Relaxed structures from a DFT study of the etch step (*O)SiF3 + PF5(g) → *OPF4 + SiF4(g) (PF5 breaking the last Si-O back bond; once the site has reacted with 1 HF) on α-quartz SiO2(0001) with 9.7 geminal silanols per nm²

They can include metastable forms, forms that only their symmetry keeps from distorting, and reference structures, such as a clean host or a free molecule. Many lattices were held, and may come from another functional. Learned potentials proposed many of the starting structures, and made any amorphous part.

A slab (8 F, 27 H, 82 O, 1 P and 35 Si atoms), relaxed in r2SCAN+rVV10 with the first 56 atoms held:
153
Lattice="12.8783 0 0 -6.4392 11.153 0 0 0 27.5" pbc="T T F"
O 4.898 0.035 6
H 0.004 0.703 6.009
O 0.299 1.628 6
H 8.283 2.296 6.009
O 8.578 3.221 6
H 3.683 3.89 6.009
O 3.978 4.815 6
H -0.916 5.483 6.009
O -0.621 6.408 6
H 7.363 7.076 6.009
O 7.658 8.001 6
H 2.764 8.669 6.009
O 3.058 9.595 6
H -1.836 10.263 6.009
H 6.634 0.006 6.192
H 2.035 1.599 6.192
H 10.314 3.192 6.192
H 5.714 4.786 6.192
H 1.115 6.379 6.192
H -3.484 7.972 6.192
H 4.794 9.565 6.192
O 7.541 0.274 6.441
O 2.942 1.867 6.441
O -1.658 3.46 6.441
O 6.621 5.053 6.441
O 2.022 6.647 6.441
O -2.578 8.24 6.441
O 5.701 9.833 6.441
Si 4.106 0.968 7.098
Si -0.493 2.562 7.098
Si 7.786 4.155 7.098
Si 3.187 5.748 7.098
Si -1.413 7.341 7.098
Si 6.866 8.935 7.098
Si 2.267 10.528 7.098
O 9.677 0.513 7.697
O 5.077 2.107 7.697
O 0.478 3.7 7.697
O 8.757 5.293 7.697
O 4.157 6.887 7.697
O -0.442 8.48 7.697
O -5.042 10.073 7.697
O -0.869 1.538 8.291
O 7.41 3.131 8.291
O 2.81 4.724 8.291
O -1.789 6.317 8.291
O 6.49 7.911 8.291
O 1.891 9.504 8.291
O -2.709 11.097 8.291
Si 10.744 0.739 8.89
Si 6.144 2.333 8.89
Si 1.545 3.926 8.89
Si -3.054 5.519 8.89
Si 5.225 7.113 8.89
Si 0.625 8.706 8.89
Si -3.974 10.299 8.89
O 6.63 0.91 9.476
O 2.052 2.522 9.509
O 10.299 4.107 9.502
O 5.704 5.691 9.473
O 1.087 7.289 9.504
O -3.486 8.887 9.481
O 4.797 10.468 9.461
O 10.049 1.569 10.086
O 5.481 3.161 10.105
O 0.855 4.762 10.091
O 9.139 6.385 10.094
O 4.509 7.932 10.078
O -0.068 9.537 10.088
O -4.654 11.137 10.089
Si 1.743 1.472 10.701
Si 9.997 3.06 10.698
Si 5.436 4.663 10.69
Si 0.831 6.25 10.717
Si -3.735 7.88 10.721
Si 4.448 9.433 10.652
Si -0.125 11.033 10.679
O 2.968 9.693 11.236
O 4.839 0.105 11.294
O 0.261 1.692 11.304
O 8.534 3.277 11.34
O 3.975 4.844 11.351
O -0.59 6.454 11.453
O 7.746 8.218 11.469
O -1.759 3.265 11.845
O 6.572 4.935 11.806
O 1.987 6.469 11.826
O -2.557 8.103 11.8
O 5.528 9.626 11.829
O 7.4 0.094 11.858
O 2.83 1.654 11.895
Si 2.315 10.579 12.421
Si 4.148 0.941 12.488
Si -0.445 2.576 12.46
Si 7.857 4.222 12.47
Si 3.273 5.761 12.482
Si 6.861 9.054 12.529
Si -1.326 7.391 12.551
O 9.796 0.552 12.911
O 0.619 3.665 12.983
O 8.956 5.28 12.987
O 4.331 6.845 13.011
O 5.192 2.017 13.076
O -0.297 8.499 13.126
O -5.203 10.382 13.07
H -5.823 11.059 13.391
O -0.814 1.609 13.711
O 7.376 3.365 13.746
O 1.999 9.651 13.705
O -2.656 11.094 13.712
O 2.825 4.872 13.761
O -1.832 6.569 13.841
O 6.462 8.141 13.791
Si 10.743 0.79 14.214
Si 6.195 2.413 14.292
Si 1.547 4.023 14.259
Si -2.987 5.525 14.304
Si 5.259 7.196 14.298
Si 0.774 8.791 14.308
F -3.768 8.758 14.405
O -2.068 4.263 14.778
Si -3.518 10.268 14.756
O 4.954 10.626 14.847
O 7.047 1.205 14.943
O 1.486 7.485 14.945
O 2.257 2.739 14.973
O 6.038 5.94 14.955
H 10.392 3.439 15.107
H 1.041 6.633 15.146
H 4.525 9.79 15.112
H 6.71 0.331 15.233
O 9.907 1.737 15.25
H -0.328 4.736 15.21
H 5.63 5.087 15.198
H 8.94 1.599 15.253
H 4.342 3.098 15.338
O 0.637 4.916 15.278
H 3.366 7.796 15.319
O 4.315 8.02 15.349
H 1.731 2.088 15.449
O 5.297 3.274 15.36
H 8.027 6.154 15.362
O 0.103 9.761 15.437
O 8.975 6.03 15.526
F -4.689 11.055 15.47
H -0.776 9.585 15.797
F -2.527 10.081 16.011
F 3.637 1.461 17.262
F 5.696 0.707 17.511
P 4.441 0.892 18.459
F -1.972 10.54 18.783
F 5.24 1.863 19.344
F 3.17 1.071 19.379

A slab (8 F, 27 H, 82 O, 1 P and 35 Si atoms), relaxed in r2SCAN+rVV10 with the first 56 atoms held:
153
Lattice="12.8783 0 0 -6.4392 11.153 0 0 0 27.5" pbc="T T F"
O 4.898 0.035 6
H 0.004 0.703 6.009
O 0.299 1.628 6
H 8.283 2.296 6.009
O 8.578 3.221 6
H 3.683 3.89 6.009
O 3.978 4.815 6
H -0.916 5.483 6.009
O -0.621 6.408 6
H 7.363 7.076 6.009
O 7.658 8.001 6
H 2.764 8.669 6.009
O 3.058 9.595 6
H -1.836 10.263 6.009
H 6.634 0.006 6.192
H 2.035 1.599 6.192
H 10.314 3.192 6.192
H 5.714 4.786 6.192
H 1.115 6.379 6.192
H -3.484 7.972 6.192
H 4.794 9.565 6.192
O 7.541 0.274 6.441
O 2.942 1.867 6.441
O -1.658 3.46 6.441
O 6.621 5.053 6.441
O 2.022 6.647 6.441
O -2.578 8.24 6.441
O 5.701 9.833 6.441
Si 4.106 0.968 7.098
Si -0.493 2.562 7.098
Si 7.786 4.155 7.098
Si 3.187 5.748 7.098
Si -1.413 7.341 7.098
Si 6.866 8.935 7.098
Si 2.267 10.528 7.098
O 9.677 0.513 7.697
O 5.077 2.107 7.697
O 0.478 3.7 7.697
O 8.757 5.293 7.697
O 4.157 6.887 7.697
O -0.442 8.48 7.697
O -5.042 10.073 7.697
O -0.869 1.538 8.291
O 7.41 3.131 8.291
O 2.81 4.724 8.291
O -1.789 6.317 8.291
O 6.49 7.911 8.291
O 1.891 9.504 8.291
O -2.709 11.097 8.291
Si 10.744 0.739 8.89
Si 6.144 2.333 8.89
Si 1.545 3.926 8.89
Si -3.054 5.519 8.89
Si 5.225 7.113 8.89
Si 0.625 8.706 8.89
Si -3.974 10.299 8.89
O 6.626 0.911 9.48
O 2.051 2.524 9.515
O 10.299 4.106 9.498
O 5.712 5.695 9.476
O 1.086 7.289 9.504
O -3.482 8.888 9.482
O 4.8 10.469 9.462
O 10.046 1.568 10.084
O 5.48 3.163 10.103
O 0.855 4.765 10.091
O 9.14 6.384 10.094
O 4.499 7.93 10.072
O -0.07 9.538 10.089
O -4.654 11.138 10.088
Si 4.44 9.431 10.648
Si 1.739 1.47 10.704
Si 9.993 3.059 10.693
Si 5.436 4.665 10.689
Si 0.829 6.252 10.717
Si -3.741 7.881 10.721
Si -0.13 11.032 10.682
O 2.956 9.701 11.22
O 4.835 0.106 11.303
O 0.255 1.69 11.3
O 8.528 3.279 11.33
O 3.972 4.852 11.34
O -0.594 6.457 11.452
O 7.733 8.217 11.453
O -1.768 3.264 11.844
O 6.566 4.929 11.815
O 1.985 6.477 11.827
O -2.572 8.101 11.811
O 5.504 9.607 11.837
O 7.393 0.096 11.864
O 2.824 1.654 11.901
Si 2.313 10.581 12.414
Si 4.152 0.956 12.491
Si -0.454 2.572 12.455
Si 7.859 4.22 12.468
Si 3.274 5.765 12.476
Si 6.857 9.057 12.521
Si -1.333 7.392 12.551
O 9.793 0.552 12.91
O 0.608 3.666 12.973
O 8.959 5.277 12.981
O 4.336 6.839 13.016
O -5.207 10.382 13.038
O 5.195 2.045 13.06
O -0.298 8.497 13.124
H -5.818 11.031 13.423
O -0.822 1.619 13.715
O 7.393 3.356 13.746
O 2.82 4.864 13.743
O 2.003 9.646 13.695
O -2.63 11.133 13.74
O -1.834 6.571 13.844
O 6.477 8.138 13.788
Si 10.739 0.791 14.213
Si 1.541 4.023 14.241
Si 6.19 2.428 14.286
Si -2.991 5.526 14.302
Si 5.27 7.199 14.297
Si 0.782 8.784 14.298
F -3.687 8.844 14.568
O -2.069 4.266 14.781
O 1.489 7.479 14.94
Si -3.427 10.358 14.868
O 4.954 10.632 14.85
O 7.002 1.209 14.968
O 2.237 2.749 14.985
O 6.042 5.948 14.97
H 10.391 3.442 15.109
H 1.042 6.629 15.139
H 4.531 9.788 15.103
H 6.676 0.312 15.194
H -0.33 4.74 15.204
H 5.636 5.087 15.194
H 8.935 1.6 15.256
O 9.901 1.737 15.25
O 5.317 3.323 15.344
O 0.636 4.921 15.266
H 3.38 7.797 15.324
O 4.326 8.034 15.341
H 1.697 2.062 15.392
H 4.371 3.126 15.417
H 8.014 6.146 15.355
O 0.119 9.762 15.428
O 8.965 6.031 15.518
F -4.667 11.13 15.471
H -0.712 9.545 15.868
F -2.45 10.295 16.128
F 3.209 5.31 16.666
F 3.472 3.447 17.806
F 1.325 3.894 18.027
P 2.599 4.76 17.981
F 1.724 6.067 18.107
F 3.309 5.074 19.308

A slab (4 F, 27 H, 82 O, 1 P and 34 Si atoms), relaxed in r2SCAN+rVV10 with the first 56 atoms held:
148
Lattice="12.8783 0 0 -6.4392 11.153 0 0 0 27.5" pbc="T T F"
O 4.898 0.035 6
H 0.004 0.703 6.009
O 0.299 1.628 6
H 8.283 2.296 6.009
O 8.578 3.221 6
H 3.683 3.89 6.009
O 3.978 4.815 6
H -0.916 5.483 6.009
O -0.621 6.408 6
H 7.363 7.076 6.009
O 7.658 8.001 6
H 2.764 8.669 6.009
O 3.058 9.595 6
H -1.836 10.263 6.009
H 6.634 0.006 6.192
H 2.035 1.599 6.192
H 10.314 3.192 6.192
H 5.714 4.786 6.192
H 1.115 6.379 6.192
H -3.484 7.972 6.192
H 4.794 9.565 6.192
O 7.541 0.274 6.441
O 2.942 1.867 6.441
O -1.658 3.46 6.441
O 6.621 5.053 6.441
O 2.022 6.647 6.441
O -2.578 8.24 6.441
O 5.701 9.833 6.441
Si 4.106 0.968 7.098
Si -0.493 2.562 7.098
Si 7.786 4.155 7.098
Si 3.187 5.748 7.098
Si -1.413 7.341 7.098
Si 6.866 8.935 7.098
Si 2.267 10.528 7.098
O 9.677 0.513 7.697
O 5.077 2.107 7.697
O 0.478 3.7 7.697
O 8.757 5.293 7.697
O 4.157 6.887 7.697
O -0.442 8.48 7.697
O -5.042 10.073 7.697
O -0.869 1.538 8.291
O 7.41 3.131 8.291
O 2.81 4.724 8.291
O -1.789 6.317 8.291
O 6.49 7.911 8.291
O 1.891 9.504 8.291
O -2.709 11.097 8.291
Si 10.744 0.739 8.89
Si 6.144 2.333 8.89
Si 1.545 3.926 8.89
Si -3.054 5.519 8.89
Si 5.225 7.113 8.89
Si 0.625 8.706 8.89
Si -3.974 10.299 8.89
O 4.8 10.463 9.448
O 6.618 0.906 9.477
O 10.3 4.108 9.503
O 5.701 5.694 9.483
O 1.087 7.279 9.464
O -3.469 8.894 9.484
O 2.058 2.539 9.559
O 10.072 1.574 10.096
O 5.473 3.158 10.107
O 0.85 4.769 10.087
O 9.146 6.385 10.094
O 4.47 7.928 10.054
O -0.055 9.531 10.1
O -4.667 11.145 10.074
Si 4.413 9.429 10.627
Si 1.733 1.461 10.73
Si 10.02 3.067 10.711
Si 5.424 4.661 10.692
Si 0.826 6.265 10.691
Si -3.749 7.882 10.715
Si -0.127 11.03 10.682
O 2.929 9.733 11.183
O 4.833 0.081 11.298
O 0.258 1.707 11.332
O 8.552 3.265 11.351
O 3.965 4.845 11.361
O -0.596 6.488 11.418
O 7.698 8.203 11.397
O 6.563 4.909 11.807
O 1.995 6.525 11.776
O -2.597 8.105 11.83
O 5.455 9.58 11.832
O 7.383 0.124 11.87
O -1.731 3.301 11.852
O 2.806 1.567 11.958
Si 3.278 5.828 12.45
Si 2.318 10.613 12.394
Si 4.11 0.822 12.526
Si -0.432 2.595 12.494
Si 7.833 4.178 12.48
Si -1.33 7.403 12.539
Si 6.837 9.055 12.472
O 9.8 0.579 12.894
O 4.368 6.894 12.947
O -5.208 10.371 12.918
O 0.665 3.643 13.043
O 8.906 5.238 13.034
O -0.272 8.488 13.113
O 5.101 1.846 13.255
H -5.73 10.965 13.477
O -2.638 10.791 13.65
O 7.314 3.276 13.708
O 2.02 9.677 13.675
O -0.848 1.666 13.751
O 2.79 5.024 13.763
O -1.827 6.535 13.798
O 6.504 8.151 13.764
Si 10.724 0.815 14.217
Si 1.537 4.169 14.3
Si -3.022 5.567 14.314
Si 5.285 7.218 14.254
Si 0.804 8.814 14.28
Si 6.137 2.402 14.375
O 4.944 10.653 14.849
O -2.139 4.313 14.867
O 6.048 5.951 14.906
F 2.197 0.528 15.038
O 1.506 7.533 14.963
F -2.411 9.043 15.048
P -3.271 10.395 15.007
H 1.037 6.682 15.139
H 4.528 9.801 15.084
O 6.97 1.267 15.167
O 2.328 3.067 15.192
H 10.33 3.471 15.157
H -0.406 4.868 15.162
O 0.55 5.086 15.221
H 5.628 5.105 15.163
H 6.696 0.335 15.315
H 8.901 1.588 15.291
O 9.865 1.745 15.252
H 4.287 3.244 15.342
O 5.253 3.378 15.345
H 7.996 6.25 15.334
H 3.388 7.806 15.288
O 4.337 8.037 15.305
F -4.497 9.542 15.392
O 0.139 9.8 15.412
O 8.958 6.237 15.47
H 1.879 2.303 15.561
H -0.671 9.475 15.822
F -2.5 10.946 16.237

A slab (4 F, 27 H, 82 O, 1 P and 34 Si atoms), relaxed in r2SCAN+rVV10 with the first 56 atoms held:
148
Lattice="12.8783 0 0 -6.4392 11.153 0 0 0 27.5" pbc="T T F"
O 4.898 0.035 6
H 0.004 0.703 6.009
O 0.299 1.628 6
H 8.283 2.296 6.009
O 8.578 3.221 6
H 3.683 3.89 6.009
O 3.978 4.815 6
H -0.916 5.483 6.009
O -0.621 6.408 6
H 7.363 7.076 6.009
O 7.658 8.001 6
H 2.764 8.669 6.009
O 3.058 9.595 6
H -1.836 10.263 6.009
H 6.634 0.006 6.192
H 2.035 1.599 6.192
H 10.314 3.192 6.192
H 5.714 4.786 6.192
H 1.115 6.379 6.192
H -3.484 7.972 6.192
H 4.794 9.565 6.192
O 7.541 0.274 6.441
O 2.942 1.867 6.441
O -1.658 3.46 6.441
O 6.621 5.053 6.441
O 2.022 6.647 6.441
O -2.578 8.24 6.441
O 5.701 9.833 6.441
Si 4.106 0.968 7.098
Si -0.493 2.562 7.098
Si 7.786 4.155 7.098
Si 3.187 5.748 7.098
Si -1.413 7.341 7.098
Si 6.866 8.935 7.098
Si 2.267 10.528 7.098
O 9.677 0.513 7.697
O 5.077 2.107 7.697
O 0.478 3.7 7.697
O 8.757 5.293 7.697
O 4.157 6.887 7.697
O -0.442 8.48 7.697
O -5.042 10.073 7.697
O -0.869 1.538 8.291
O 7.41 3.131 8.291
O 2.81 4.724 8.291
O -1.789 6.317 8.291
O 6.49 7.911 8.291
O 1.891 9.504 8.291
O -2.709 11.097 8.291
Si 10.744 0.739 8.89
Si 6.144 2.333 8.89
Si 1.545 3.926 8.89
Si -3.054 5.519 8.89
Si 5.225 7.113 8.89
Si 0.625 8.706 8.89
Si -3.974 10.299 8.89
O 6.641 0.91 9.461
O 10.303 4.101 9.481
O 5.687 5.693 9.494
O 1.086 7.298 9.522
O -3.48 8.886 9.47
O 4.812 10.469 9.453
O 2.07 2.541 9.555
O 4.467 7.931 10.05
O 10.045 1.567 10.084
O 5.476 3.153 10.11
O 0.846 4.773 10.079
O 9.143 6.385 10.096
O -0.068 9.544 10.087
O -4.646 11.148 10.086
Si 4.417 9.43 10.626
Si 1.737 1.469 10.729
Si 9.992 3.064 10.682
Si 5.41 4.655 10.701
Si 0.825 6.249 10.728
Si -3.744 7.888 10.715
Si -0.118 11.04 10.665
O 2.93 9.744 11.169
O 4.844 0.13 11.273
O 0.252 1.717 11.3
O 8.52 3.293 11.299
O 3.952 4.811 11.376
O 7.725 8.234 11.43
O -0.602 6.452 11.458
O -1.78 3.284 11.835
O 6.54 4.914 11.826
O 1.981 6.457 11.844
O -2.566 8.121 11.793
O 5.449 9.561 11.839
O 7.381 0.127 11.863
O 2.806 1.597 11.969
Si 2.318 10.616 12.382
Si 4.152 0.893 12.5
Si -0.462 2.601 12.454
Si 7.842 4.204 12.453
Si 3.255 5.729 12.515
Si -1.339 7.403 12.546
Si 6.84 9.075 12.497
O 9.787 0.585 12.894
O 0.59 3.707 12.96
O 8.913 5.273 12.991
O 4.335 6.795 13.041
O -5.268 10.428 12.953
O -0.267 8.481 13.109
O 5.141 1.943 13.2
H -5.859 11.004 13.463
O -2.613 10.858 13.624
O -0.844 1.652 13.704
O 7.384 3.287 13.698
O 2.019 9.666 13.651
O 2.776 4.843 13.789
O -1.887 6.61 13.835
O 6.489 8.147 13.769
Si 10.734 0.819 14.203
Si 6.21 2.398 14.338
Si 1.412 4.123 14.293
Si -3.048 5.577 14.306
Si 5.284 7.214 14.293
Si 0.822 8.789 14.266
O -2.132 4.329 14.816
F -3.48 9.106 14.756
O 4.95 10.653 14.826
O 6.074 5.983 14.986
O 1.516 7.53 14.986
P -3.173 10.617 15.047
O 7.008 1.203 15.068
H 2.349 2.212 15.122
H 10.353 3.489 15.132
O 0.503 5.184 15.135
H 1.047 6.658 15.105
H 4.535 9.806 15.081
H 6.706 0.286 15.248
O 9.892 1.754 15.248
H -0.452 4.955 15.157
H 5.68 5.119 15.217
H 8.931 1.592 15.281
O 1.734 2.926 15.313
H 7.947 6.197 15.343
H 3.391 7.821 15.311
O 4.338 8.057 15.329
O 5.433 3.389 15.387
O 0.131 9.777 15.385
F 3.636 1.039 15.459
O 8.908 6.146 15.491
F -4.62 10.913 15.473
H 4.63 3.062 15.804
H -0.335 9.377 16.123
F -2.308 10.209 16.269

A slab (4 F, 27 H, 82 O, 1 P and 34 Si atoms), relaxed in r2SCAN+rVV10 with the first 56 atoms held:
148
Lattice="12.8783 0 0 -6.4392 11.153 0 0 0 27.5" pbc="T T F"
O 4.898 0.035 6
H 0.004 0.703 6.009
O 0.299 1.628 6
H 8.283 2.296 6.009
O 8.578 3.222 6
H 3.683 3.89 6.009
O 3.978 4.815 6
H -0.916 5.483 6.009
O -0.621 6.408 6
H 7.363 7.076 6.009
O 7.658 8.001 6
H 2.764 8.669 6.009
O 3.058 9.595 6
H -1.836 10.263 6.009
H 6.634 0.006 6.192
H 2.035 1.599 6.192
H 10.314 3.192 6.192
H 5.714 4.786 6.192
H 1.115 6.379 6.192
H -3.484 7.972 6.192
H 4.794 9.565 6.192
O 7.541 0.274 6.441
O 2.942 1.867 6.441
O -1.658 3.46 6.441
O 6.621 5.054 6.441
O 2.022 6.647 6.441
O -2.578 8.24 6.441
O 5.701 9.833 6.441
Si 4.106 0.968 7.098
Si -0.493 2.562 7.098
Si 7.786 4.155 7.098
Si 3.186 5.748 7.098
Si -1.413 7.342 7.098
Si 6.866 8.935 7.098
Si 2.267 10.528 7.098
O 9.677 0.514 7.697
O 5.077 2.107 7.697
O 0.478 3.7 7.697
O 8.757 5.293 7.697
O 4.157 6.887 7.697
O -0.442 8.48 7.697
O -5.042 10.073 7.697
O -0.869 1.538 8.291
O 7.41 3.131 8.291
O 2.81 4.724 8.291
O -1.789 6.317 8.291
O 6.49 7.911 8.291
O 1.891 9.504 8.291
O -2.709 11.097 8.291
Si 10.744 0.739 8.89
Si 6.144 2.333 8.89
Si 1.545 3.926 8.89
Si -3.054 5.519 8.89
Si 5.224 7.113 8.89
Si 0.625 8.706 8.89
Si -3.974 10.299 8.89
O 6.636 0.912 9.473
O 10.294 4.103 9.493
O 5.702 5.694 9.482
O 1.087 7.293 9.507
O -3.474 8.889 9.476
O 4.808 10.468 9.456
O 2.062 2.539 9.554
O 10.047 1.567 10.086
O 5.481 3.159 10.11
O 0.849 4.774 10.084
O 9.14 6.388 10.095
O 4.467 7.926 10.052
O -0.062 9.54 10.092
O -4.658 11.145 10.08
Si 4.416 9.426 10.628
Si 1.738 1.464 10.728
Si 9.989 3.061 10.691
Si 5.429 4.663 10.694
Si 0.832 6.255 10.72
Si -3.746 7.889 10.718
Si -0.119 11.037 10.675
O 2.926 9.731 11.17
O 4.841 0.109 11.281
O 0.252 1.713 11.306
O 8.524 3.278 11.33
O 3.971 4.838 11.363
O 7.725 8.246 11.432
O -0.587 6.466 11.463
O -1.775 3.281 11.84
O 6.561 4.929 11.815
O 1.995 6.481 11.825
O -2.571 8.108 11.804
O 5.442 9.556 11.845
O 7.385 0.115 11.872
O 2.815 1.592 11.952
Si 2.319 10.597 12.39
Si 4.146 0.878 12.507
Si -0.457 2.602 12.454
Si 7.845 4.208 12.47
Si 3.278 5.77 12.489
Si 6.844 9.092 12.499
Si -1.335 7.406 12.551
O 9.802 0.56 12.896
O -5.283 10.46 12.934
O 0.599 3.71 12.958
O 8.935 5.265 13.003
O 4.35 6.839 13.02
O -0.287 8.502 13.128
O 5.153 1.929 13.177
H -5.86 11.024 13.469
O -2.619 10.855 13.631
O -0.839 1.673 13.728
O 7.356 3.324 13.725
O 2.027 9.64 13.658
O 2.805 4.889 13.767
O -1.854 6.593 13.842
O 6.503 8.166 13.779
Si 10.733 0.823 14.207
Si 1.502 4.072 14.248
Si 6.175 2.417 14.34
Si -3.02 5.565 14.314
Si 5.297 7.226 14.285
Si 0.817 8.782 14.279
F -3.642 9.116 14.626
O -2.106 4.313 14.826
O 4.964 10.676 14.857
O 2.153 2.787 15.005
O 6.067 5.976 14.964
O 1.496 7.486 14.957
O 7.023 1.247 15.069
H 10.359 3.476 15.125
H 1.046 6.622 15.112
H 4.555 9.819 15.09
P -3.117 10.537 15.065
O 9.875 1.759 15.236
H -0.38 4.808 15.179
O 0.586 4.992 15.24
H 5.653 5.118 15.187
H 6.703 0.35 15.29
H 8.91 1.607 15.254
O 5.305 3.37 15.348
H 7.981 6.2 15.349
H 3.408 7.82 15.315
O 4.351 8.064 15.328
H 4.368 3.136 15.428
O 0.178 9.775 15.42
H 1.596 2.214 15.54
O 8.938 6.13 15.505
F -4.522 10.998 15.518
F 3.958 0.759 15.643
H -0.397 9.399 16.091
F -2.352 9.816 16.229

A slab (4 F, 27 H, 82 O, 1 P and 34 Si atoms), relaxed in r2SCAN+rVV10 with the first 56 atoms held:
148
Lattice="12.8783 0 0 -6.4392 11.153 0 0 0 27.5" pbc="T T F"
O 4.898 0.035 6
H 0.004 0.703 6.009
O 0.299 1.628 6
H 8.283 2.296 6.009
O 8.578 3.221 6
H 3.683 3.89 6.009
O 3.978 4.815 6
H -0.916 5.483 6.009
O -0.621 6.408 6
H 7.363 7.076 6.009
O 7.658 8.001 6
H 2.764 8.669 6.009
O 3.058 9.595 6
H -1.836 10.263 6.009
H 6.634 0.006 6.192
H 2.035 1.599 6.192
H 10.314 3.192 6.192
H 5.714 4.786 6.192
H 1.115 6.379 6.192
H -3.484 7.972 6.192
H 4.794 9.565 6.192
O 7.541 0.274 6.441
O 2.942 1.867 6.441
O -1.658 3.46 6.441
O 6.621 5.053 6.441
O 2.022 6.647 6.441
O -2.578 8.24 6.441
O 5.701 9.833 6.441
Si 4.106 0.968 7.098
Si -0.493 2.562 7.098
Si 7.786 4.155 7.098
Si 3.187 5.748 7.098
Si -1.413 7.341 7.098
Si 6.866 8.935 7.098
Si 2.267 10.528 7.098
O 9.677 0.513 7.697
O 5.077 2.107 7.697
O 0.478 3.7 7.697
O 8.757 5.293 7.697
O 4.157 6.887 7.697
O -0.442 8.48 7.697
O -5.042 10.073 7.697
O -0.869 1.538 8.291
O 7.41 3.131 8.291
O 2.81 4.724 8.291
O -1.789 6.317 8.291
O 6.49 7.911 8.291
O 1.891 9.504 8.291
O -2.709 11.097 8.291
Si 10.744 0.739 8.89
Si 6.144 2.333 8.89
Si 1.545 3.926 8.89
Si -3.054 5.519 8.89
Si 5.225 7.113 8.89
Si 0.625 8.706 8.89
Si -3.974 10.299 8.89
O 6.643 0.898 9.427
O 2.028 2.522 9.526
O 10.32 4.115 9.507
O 5.7 5.691 9.486
O 1.087 7.271 9.452
O -3.511 8.877 9.482
O 4.78 10.473 9.489
O 10.078 1.589 10.098
O 5.495 3.151 10.121
O 0.842 4.754 10.087
O 9.133 6.361 10.094
O 4.518 7.943 10.081
O -0.033 9.526 10.107
O -4.664 11.138 10.088
Si -0.105 11.042 10.646
Si 1.749 1.467 10.727
Si 10.056 3.081 10.724
Si 5.434 4.657 10.698
Si 0.796 6.253 10.667
Si -3.771 7.857 10.708
Si 4.478 9.435 10.689
O 4.866 0.105 11.242
O 3.961 4.843 11.346
O 3.01 9.672 11.331
O 0.297 1.692 11.399
O 8.604 3.315 11.394
O -0.637 6.468 11.366
O 7.674 8.095 11.42
O 7.439 0.157 11.797
O 6.557 4.91 11.834
O 1.945 6.498 11.776
O -2.606 8.097 11.796
O 5.585 9.63 11.845
O 2.878 1.644 11.872
O -1.683 3.298 11.858
Si 3.236 5.803 12.42
Si 2.309 10.63 12.427
Si 4.101 0.788 12.488
Si -0.401 2.591 12.545
Si 7.839 4.196 12.517
Si -1.349 7.386 12.495
Si 6.908 8.997 12.525
O 9.807 0.581 12.931
O 4.291 6.93 12.891
O -0.267 8.459 13.045
O 0.679 3.635 13.131
O 8.852 5.284 13.134
O -5.067 10.198 13.077
O 5.12 1.785 13.242
O -2.788 10.763 13.488
O 7.304 3.26 13.715
O -0.892 1.715 13.819
O 2.806 5.032 13.766
O -1.816 6.527 13.768
O 6.431 8.085 13.791
O 1.884 9.822 13.763
Si 5.162 7.211 14.213
Si 10.686 0.883 14.251
Si 0.652 8.914 14.289
F 1.853 0.84 14.428
Si 6.104 2.397 14.362
Si 1.553 4.206 14.367
Si -3 5.592 14.364
P -4.109 10.419 14.408
F -3.699 8.85 14.474
O -2.157 4.31 14.9
O 4.825 10.637 14.923
O 1.49 7.735 15.044
H 3.144 8.044 15.132
O 4.133 8.257 15.124
H 4.319 9.287 15.051
H 5.795 10.591 15.075
O 6.923 1.288 15.218
H 10.288 3.504 15.236
H -0.332 5.018 15.242
H 5.38 5.062 15.171
O 0.615 5.253 15.203
O 5.554 6.034 15.182
H 1.094 6.841 15.214
H 8.827 1.563 15.339
O 9.795 1.713 15.321
H 2.056 2.208 15.293
O 5.2 3.418 15.269
H -1.212 9.779 15.258
O -0.245 9.81 15.318
H 6.575 0.386 15.373
O 2.261 3.153 15.372
H 4.242 3.244 15.353
F -5.401 10.109 15.404
H 8.64 7.082 15.471
O 9.108 6.251 15.612
F -3.228 10.685 15.746
